Relaxed structures: NiGa with Al on 3 of 10 Ga sites

The cell and atoms relaxed within their starting symmetry. The learned potential PET-MAD chose the sites of any additives.

The crystal (Al3Ga7Ni10), relaxed in r2SCAN:
{"group": "P-1", "cell": {"a": 6.42, "b": 6.421, "c": 6.429, "alpha": 101.48, "beta": 90.13, "gamma": 113.56}, "sites": [["Al", "1d", 0.5, 0, 0], ["Al", "2i", 0.0991, 0.4999, 0.3014], ["Ga", "1h", 0.5, 0.5, 0.5], ["Ga", "2i", 0.1008, 0.9962, 0.7998], ["Ga", "2i", 0.2985, 0.5039, 0.9027], ["Ga", "2i", 0.2997, 0.9964, 0.3968], ["Ni", "2i", 0.0981, 0.7505, 0.0507], ["Ni", "2i", 0.101, 0.2498, 0.5512], ["Ni", "2i", 0.3002, 0.2503, 0.1494], ["Ni", "2i", 0.3007, 0.7494, 0.649], ["Ni", "2i", 0.4978, 0.2506, 0.7493]]}
